Relaxed structures: amorphous Al54Hf46 oxynitride with 17% N

A learned potential made each cell by melting and quenching, and DFT then relaxed it at 0 K.

A cell of the glass, with its volume free (Al20Hf17N10O49), relaxed in r2SCAN+rVV10:
96
Lattice="10.3954 0 0 0 10.3954 0 0 0 10.3954" pbc="T T T"
O 4.649 7.326 0.326
Hf 9.452 0.617 0.639
O 1.191 0.995 0.58
O 3.751 2.687 0.818
Hf 3.29 4.682 0.795
Al 1.144 2.703 0.917
Hf 8.627 4.608 0.934
O 0.047 5.674 0.931
O 9.028 9.08 0.898
Al 5.64 2.763 1.014
O 7.465 6.305 1.231
O 9.815 2.726 1.322
O 5.211 4.798 1.326
Al 3.777 0.826 1.379
O 5.504 1.101 1.673
N 7.124 3.427 2.078
O 1.77 3.809 2.144
Hf 8.256 7.868 2.226
Hf 4.78 7.99 2.206
O 8.277 0.789 2.448
O 3.595 9.544 2.363
O 2.904 6.1 2.563
N 6.505 8.897 2.567
O 2.742 1.373 2.715
Al 6.564 0.331 2.838
Hf 0.754 5.643 2.802
Al 5.954 4.615 2.989
O 10.322 7.47 2.977
Hf 8.783 2.613 3.205
N 9.37 4.7 3.167
O 5.366 6.362 3.345
Al 2.923 0.012 3.832
N 4.42 3.755 3.908
Hf 2.553 2.884 3.991
O 1.351 9.791 4.119
O 7.958 7.098 4.202
O 5.918 1.008 4.365
Al 0.567 8.276 4.378
Hf 3.62 5.721 4.51
O 10.274 2.102 4.555
Al 8.5 5.431 4.6
O 1.732 4.62 4.697
O 6.752 4.95 4.661
O 7.736 2.72 4.895
Al 6.33 6.84 4.934
O 3.945 9.645 5.011
O 9.655 9.184 5.06
O 2.448 1.387 5.268
N 1.743 7.085 5.273
O 4.604 7.263 5.396
Hf 5.835 3.134 5.598
Al 5.356 0.054 5.746
Hf 0.544 0.541 5.733
O 6.642 9.17 5.972
N 9.351 5.084 6.21
Al 8.383 9.386 6.169
O 4.555 4.669 6.33
Hf 3.089 8.388 6.405
Hf 9.017 2.737 6.451
Hf 0.894 5.589 6.462
O 6.912 6.689 6.629
N 8.892 0.696 6.702
O 5.216 1.581 6.785
O 1.322 9.378 6.942
O 0.54 2.499 7.116
N 7.289 3.539 7.367
O 4.49 9.599 7.377
O 2.271 4.559 7.614
Al 3.938 5.32 7.836
Hf 6.016 8.139 7.801
O 8.876 8.664 7.766
Hf 7.95 5.431 7.918
N 3.931 7.179 7.936
Al 1.797 2.92 8.231
O 0.555 6.76 8.166
Al 0.323 8.596 8.304
Al 8.53 0.064 8.453
O 2.657 1.411 8.483
Hf 4.8 0.759 8.674
O 6.626 9.953 8.658
Al 7.248 2.793 9.052
O 6.761 6.772 9.083
O 9.461 4.871 9.218
O 10.353 10.178 9.151
O 4.511 4.911 9.429
O 1.912 8.717 9.404
Al 1.882 0.108 9.566
N 8.415 1.527 9.603
O 5.713 2.24 9.649
Al 0.669 5.545 9.632
Al 3.194 7.519 9.6
O 1.471 3.687 9.864
O 7.147 4.407 9.872
O 3.682 -0.001 10.208
O 2.268 6.13 10.158
Al 5.94 5.792 10.326

A cell of the glass, with its volume free (Al21Hf18N11O51), relaxed in r2SCAN+rVV10:
101
Lattice="10.7552 0 0 0 10.7552 0 0 0 10.7552" pbc="T T T"
O 8.853 10.062 0.021
Al 10.299 5.458 0.302
Al 3.758 2.813 0.427
O 5.714 5.928 0.352
Al 7.165 4.803 0.534
O 2.149 2.03 0.565
Al 2.347 0.268 0.793
O 5.992 9.419 0.843
O 9.745 1.903 0.858
O 7.222 2.948 0.898
O 3.756 7.801 1.105
Al 5.688 7.531 1.178
O 7.545 7.573 1.236
O 1.381 9.529 1.222
Al 7.837 9.407 1.367
Hf 0.519 3.134 1.47
Al 8.217 1.795 1.803
O 4.334 3.615 1.853
O 10.262 4.79 1.89
O 9.579 8.719 2.12
O 7.799 0.181 2.396
N 3.169 0.249 2.465
O 7.404 5.054 2.473
Hf 2.846 8.894 2.588
O 5.365 6.824 2.873
Hf 8.327 7.001 3.061
Hf 5.147 4.779 3.18
O 0.281 0.429 3.315
O 8.603 2.57 3.293
N 1.212 2.822 3.336
Al 10.546 9.503 3.405
Al 1.933 1.153 3.548
N 7.14 8.559 3.76
Al 4.287 0.289 3.978
O 10.046 6.734 4.021
N 1.37 8.668 4.014
Al 7.931 4.066 4.098
Al 5.5 7.95 4.226
N 4.179 9.188 4.187
O 5.859 0.928 4.406
Hf 10.323 2.215 4.364
O 3.748 5.33 4.415
Hf 7.477 10.297 4.507
N 6.212 3.867 4.802
O 9.396 9.741 4.794
O 7.837 5.917 4.867
Al 0.749 7.234 4.982
N 2.857 0.792 5.144
N 9.312 3.639 5.439
O 0.949 5.49 5.416
Al 6.005 2.25 5.663
Hf 2.685 9.388 5.687
Hf 9.682 5.611 5.944
O 5.489 7.342 5.87
O 10.213 1.135 6.04
Hf 2.845 5.405 6.157
O 2.265 7.434 6.314
Hf 6.424 5.569 6.422
N 10.366 7.594 6.465
O 6.888 9.78 6.505
O 7.451 1.683 6.585
Al 3.09 1.99 6.584
O 2.225 3.55 6.658
O 4.786 2.038 6.84
Al 9.141 2.329 6.828
Hf 9.983 9.618 6.807
O 1.166 9.973 6.96
O 4.666 4.962 7.205
O 8.122 5.036 7.359
O 3.761 9.581 7.39
Hf 5.532 8.494 7.673
Al 7.147 0.327 7.842
O 8.897 0.018 8.025
O 10.571 5.296 8.061
O 2.334 1.708 8.245
O 6.344 6.705 8.166
Hf 0.706 7.149 8.191
O 2.367 5.667 8.322
N 9.781 2.773 8.512
Hf 2.224 10.521 8.631
Hf 1.663 3.777 8.704
Al 9.095 4.471 8.708
O 10.12 8.65 8.709
O 6.022 10.084 8.881
Hf 4.777 5.513 9.198
O 4.357 7.566 9.223
O 7.409 1.381 9.365
O 1.773 8.491 9.378
O 6.301 4.134 9.581
Hf 9.485 1.083 9.674
O 3.48 3.914 9.812
O 0.576 0.117 9.852
Al 6.417 2.515 10.14
O 8.709 5.069 10.348
Al 3.262 8.398 10.279
N 3.461 10.236 10.289
Al 5.249 10.56 10.428
O 0.742 4.257 10.457
O 0.084 6.978 10.524
O 5.017 1.608 10.672
Hf 10.574 8.96 10.686

A cell of the glass, with its volume free (Al20Hf17N10O49), relaxed in r2SCAN+rVV10:
96
Lattice="10.4025 0 0 0 10.4025 0 0 0 10.4025" pbc="T T T"
Hf 5.276 8.466 0.146
Hf 5.003 4.693 0.238
Hf 3.587 1.353 0.641
O 8.823 6.976 0.823
O 2.089 2.848 0.875
O 3.127 5.42 0.875
O 1.389 8.135 0.896
Al 6.481 1.828 1.006
O 0.151 4.702 1.035
N 5.261 0.071 1.054
O 7.789 3.139 1.067
O 4.951 2.792 1.184
Hf 0.737 10.128 1.433
O 4.028 7.995 1.65
Hf 8.46 5.006 1.654
O 6.218 5.12 2.049
O 2.684 0.23 2.132
Hf 2.362 6.732 2.151
O 0.089 1.361 2.345
Al 8.734 7.902 2.306
Hf 0.78 3.193 2.425
N 7.037 8.452 2.354
O 7.218 1.18 2.495
Al 6.304 10.09 2.526
O 9.952 9.119 2.785
Al 3.701 9.344 2.789
N 9.261 3.729 3.229
O 1.151 5.532 3.351
O 8.937 6.5 3.442
Al 5.303 5.28 3.546
O 3.699 6.042 3.539
Al 8.233 2.18 3.563
O 2.383 8.361 3.578
N 5.144 9.519 3.929
Al 6.384 8.081 4.004
O 1.925 3.151 4.096
Al 9.868 5.169 4.242
Al 10.056 9.951 4.37
O 8.854 0.774 4.559
O 4.654 4.08 4.633
O 6.123 6.407 4.662
O 1.268 0.208 4.796
O 7.029 2.477 4.885
Hf 2.534 5.008 4.928
O 4.097 1.388 5.334
Al 5.347 2.666 5.398
O 7.388 8.552 5.375
Hf 1.923 8.645 5.477
N 10.242 8.57 5.627
Hf 2.006 1.849 5.73
O 0.567 5.148 5.728
O 8.677 5.063 5.68
Hf 5.111 10.02 5.94
Hf 8.607 7.076 5.953
O 0.012 2.359 6.219
Hf 8.202 1.355 6.403
Al 5.783 6.498 6.415
O 2.678 3.732 6.517
N 2.277 6.876 6.457
O 5.001 8.049 6.578
Al 9.805 3.962 6.698
O 3.202 9.736 6.666
N 6.408 0.691 7.074
O 5.226 3.048 7.11
O 4.529 5.744 7.387
O 7.191 6.545 7.386
O 8.337 3.081 7.464
Al 0.842 6.165 7.496
Al 10.089 8.916 7.451
Al 3.967 4.099 7.626
Al 3.692 7.373 7.593
O 1.993 1.266 7.71
N 9.176 0.071 7.836
N 9.604 7.204 7.878
O 0.322 4.557 8.144
Al 5.71 1.859 8.377
O 1.199 9.154 8.356
Al 2.987 10.25 8.43
Hf 0.397 0.967 8.848
O 4.25 1.051 9.063
O 1.691 6.362 9.126
N 3.665 8.502 9.129
O 3.443 4.003 9.27
Hf 7.978 6.918 9.268
O 6.096 3.45 9.369
Al 8.174 10.225 9.402
Hf 8.237 3.191 9.469
Al 1.92 8.031 9.627
O 7.184 8.804 9.586
O 7.197 1.279 9.744
O 10.228 2.638 9.676
Hf 1.456 4.373 9.912
O 8.279 5.062 9.892
O 1.943 0.323 10.107
O 5.868 6.512 10.065
O 9.688 10.262 10.395

A cell of the glass, with its volume free (Al20Hf17N10O49), relaxed in r2SCAN+rVV10:
96
Lattice="10.4915 0 0 0 10.4915 0 0 0 10.4915" pbc="T T T"
O 9.818 0.966 0.043
Al 4.513 2.651 0.07
Al 2.982 10.011 0.381
O 8.295 8.305 0.614
Al 9.262 6.504 0.78
O 0.238 7.543 0.769
O 2.639 8.16 0.758
O 10.241 5.02 1.04
Hf 1.727 4.235 1.1
O 6.309 0.019 1.284
O 5.546 2.767 1.433
O 5.562 7.43 1.467
Hf 7.329 1.814 1.687
Hf 0.094 0.856 1.807
Al 7.233 7.874 1.92
O 2.002 10.483 1.874
Al 1.557 7.429 1.974
N 0.542 2.783 2.155
O 8.097 6.331 2.19
Al 9.747 4.06 2.4
N 2.399 5.824 2.403
O 2.975 3.021 2.529
N 8.059 3.548 2.555
O 8.906 0.99 2.798
O 5.414 4.79 3.006
Al 7.218 5.113 3.216
Hf 4.534 6.671 3.18
O 4.08 8.787 3.287
Hf 5.703 10.125 3.284
Hf 4.762 2.868 3.431
O 7.333 8.832 3.422
N 6.417 1.558 3.53
O 1.237 8.276 3.478
Al 1.631 2.614 3.65
O 0.057 5.008 3.715
Hf 2.383 9.81 3.926
O 3.969 0.867 4.109
Al 1.789 5.543 4.21
O 1.112 1.022 4.276
N 6.24 6.634 4.427
Hf 8.004 2.313 4.599
O 3.382 6.285 4.85
O 1.996 3.791 4.942
Al 7.55 7.802 4.942
N 7.79 4.408 4.963
O 9.078 6.864 5.194
O 9.937 2.784 5.345
O 5.828 9.999 5.334
O 8.69 0.512 5.463
N 4.753 3.445 5.458
Hf 9.699 4.862 5.511
Al 10.348 1.035 5.712
Hf 5.994 5.002 5.803
O 1.033 6.316 5.773
O 3.093 9.626 5.899
Al 4.339 0.447 5.952
O 0.47 9.777 5.972
Al 3.14 3.339 6.301
Hf 10.307 7.956 6.434
O 7.099 2.055 6.602
O 8.054 8.562 6.585
O 2.957 1.562 6.733
Hf 3.017 6.679 6.791
Hf 7.192 10.479 6.771
O 5.018 6.358 7.053
O 1.712 8.132 7.439
Hf 1.877 10.381 7.435
O 5.137 0.225 7.585
O 0.235 1.181 7.569
N 2.732 4.695 7.585
O 10.089 4.916 7.606
N 7.008 4.729 7.763
Al 6.962 2.898 8.124
Al 1.098 4.478 8.47
Al 6.032 6.055 8.497
O 10.035 8.052 8.464
Al 8.644 4.759 8.645
N 7.556 10.343 8.816
O 8.593 2.97 8.93
O 3.373 7.137 8.944
Al 10.072 1.944 9.106
O 6.297 7.69 9.078
Hf 8.151 8.447 9.153
O 5.803 2.343 9.332
Al 3.399 5.297 9.305
O 1.871 9.869 9.402
Hf 5.636 0.213 9.535
O 0.791 3.144 9.518
Hf 1.438 7.807 9.561
O 8.547 6.123 9.691
O 1.591 5.651 9.772
O 5.038 5.674 9.894
O 4.484 9.239 10.166
Al 4.821 7.526 10.259
O 3.31 3.868 10.362
O 3.821 1.065 10.46

A cell of the glass, with its volume free (Al20Hf17N10O49), relaxed in r2SCAN+rVV10:
96
Lattice="10.3163 0 0 0 10.3163 0 0 0 10.3163" pbc="T T T"
Al 4.321 6.323 0.025
O 0.883 3.874 0.152
O 0.363 6.411 0.429
O 4.455 8.207 0.403
O 7.124 8.594 0.517
O 5.313 3.411 0.565
Al 0.148 8.128 0.732
O 5.117 1.021 0.891
O 2.758 1.984 0.859
Hf 6.978 2.283 1.013
O 3.439 5.086 0.99
O 1.714 8.98 0.972
O 9.088 2.793 1.135
O 10.008 0.351 1.323
O 5.711 5.952 1.304
Hf 0.777 2.14 1.427
Hf 5.566 9.432 1.478
Hf 1.607 5.369 1.575
Hf 7.461 6.8 1.609
O 8.743 5.194 1.767
O 9.324 8.112 2.179
Al 3.588 1.306 2.28
Hf 4.891 4.31 2.457
O 3.729 9.865 2.637
O 6.946 0.597 2.682
O 0.722 3.875 2.682
O 1.963 7.092 2.697
Al 2.256 8.859 2.663
O 6.283 8.2 2.827
N 6.931 3.252 2.886
Hf 8.822 10.21 2.967
O 1.927 1.6 3.193
Hf 8.969 3.601 3.159
N 4.4 2.412 3.48
O 3.066 4.778 3.455
N 9.556 1.607 3.695
O 7.679 6.488 3.725
Al 9.103 7.439 3.859
O 1.101 9.544 3.929
Al 6.13 1.839 3.985
Al 5.876 7.04 4.096
O 5.598 5.259 4.173
O 4.09 7.584 4.151
Al 0.774 0.946 4.447
Hf 2.662 3.085 4.634
Hf 2.463 6.368 4.593
O 0.242 6.835 4.613
N 8.9 9.034 4.758
O 8.752 4.359 5.039
Al 6.886 4.408 5.167
O 5.809 0.319 5.347
O 1.432 4.65 5.445
O 6.345 2.745 5.542
Al 0.465 8.554 5.456
O 6.059 8.014 5.589
Hf 4.224 9.051 5.699
O 1.483 1.789 5.811
O 2.264 8.186 5.765
O 3.894 3.253 6.21
Hf 7.501 9.616 6.21
O 3.659 5.957 6.3
Hf 10.099 5.212 6.39
O 3.649 0.524 6.55
Al 5.036 1.843 6.569
O 6.965 5.428 6.577
O 0.292 9.87 6.73
O 7.921 0.921 7.207
N 0.288 7.048 7.174
Al 3.754 4.539 7.426
Hf 5.963 6.876 7.383
O 4.27 8.175 7.476
Hf 2.408 7.005 7.689
Hf 1.95 0.682 7.757
N 7.356 8.307 7.766
Al 0.096 8.631 8.024
O 10.028 4.167 8.123
O 2.162 4.965 8.077
N 5.411 2.212 8.394
O 1.801 8.953 8.436
Al 7.28 1.854 8.51
O 2.692 2.507 8.524
N 4.944 5.434 8.713
Al 1.302 3.574 8.776
O 0.449 1.392 9.214
Al 5.834 3.925 9.224
O 3.354 0.156 9.306
Al 7.993 8.117 9.396
N 7.57 3.477 9.47
O 2.786 7.032 9.631
N 9.612 8.907 9.599
Al 4.01 1.734 9.754
Al 9.483 0.39 9.928
O 8.057 6.395 9.893
Al 2.917 8.848 9.914
O 7.782 0.867 9.954
Hf 9.134 4.623 10.116

A cell of the glass, with its volume free (Al20Hf17N10O49), relaxed in r2SCAN+rVV10:
96
Lattice="10.3756 0 0 0 10.3756 0 0 0 10.3756" pbc="T T T"
Al 1.354 7.209 0.033
N 5.991 5.091 0.182
Hf 6.481 1.594 0.339
O 5.431 10.236 0.287
O 3.046 7.416 0.432
O 2.281 2.209 0.538
O 0.332 0.334 0.582
O 3.306 4.767 0.773
Hf 7.109 6.866 0.903
Hf 9.588 8.888 0.883
O 0.427 3.92 0.988
Hf 4.231 8.842 1.265
O 2.943 10.357 1.428
Hf 9.509 1.713 1.534
O 0.585 7.519 1.593
O 5.079 2.41 1.7
Hf 4.858 4.439 1.963
O 6.088 8.233 2.046
O 7.488 1.94 2.064
O 8.851 10.263 2.196
O 8.592 7.637 2.296
Hf 2.421 1.568 2.693
Al 0.723 4.146 2.78
O 6.652 5.634 2.797
O 4.029 6.054 2.868
O 0.369 2.322 3
O 9.436 5.064 3.006
O 2.518 3.578 3.087
Al 10.227 6.827 3.101
O 4.043 8.696 3.36
Hf 6.004 1.956 3.62
O 1.262 5.702 3.554
Hf 5.435 7.24 3.714
Al 7.934 4.843 3.838
O 1.742 10.223 3.791
O 4.056 1.067 3.906
Hf 8.328 9.314 3.914
O 4.917 3.819 4.025
O 7.073 0.528 4.49
N 7.43 3.191 4.535
Hf 2.993 5.191 4.506
N 9.988 8.11 4.482
Al 3.375 9.884 4.481
O 6.93 8.151 4.83
O 9.502 0.366 5.006
Al 0.651 9.816 5.184
Al 8.471 1.824 5.359
N 4.893 6.222 5.437
N 7.737 5.567 5.611
Hf 5.934 4.415 5.723
O 2.369 6.627 5.864
O 9.822 3.069 6.032
O 1.859 0.581 6.122
O 3.67 9.163 6.08
N 2.545 3.938 6.242
Al 10.032 7.466 6.189
Al 7.038 7.188 6.312
O 5.28 2.581 6.483
Al 8.994 4.582 6.572
Al 4.009 7.445 6.584
O 0.64 8.809 6.721
Hf 1.231 2.292 6.91
O 10.294 5.802 6.868
O 7.846 1.688 7.035
O 8.522 7.677 7.249
O 5.796 7.804 7.429
Al 3.351 0.121 7.45
Al 3.94 3.346 7.497
Hf 1.867 5.472 7.499
Al 6.177 1.517 7.605
O 5.378 4.797 7.742
O 5.157 0.121 7.774
O 3.059 1.879 7.87
O 10.345 0.792 8.086
O 8.159 4.345 8.15
O 3.308 6.845 8.112
Al 0.826 9.542 8.304
O 0.728 3.506 8.544
Al 8.776 1.382 8.558
O 3.172 4.294 8.816
N 2.484 9.874 8.932
Al 6.546 4.289 8.969
Al 8.958 7.469 8.958
Hf 6.177 9.12 8.997
O 7.348 0.459 9.07
O 5.911 2.621 9.057
N 0.165 8.234 9.422
O 1.205 5.63 9.627
Hf 9.652 4.271 9.726
Hf 4.166 5.98 9.718
N 8.662 2.462 10.114
O 8.727 6.035 10.055
O 5.379 7.634 10.142
N 7.877 8.452 10.072
Al 2.044 3.862 10.234
Al 2.09 0.547 10.332
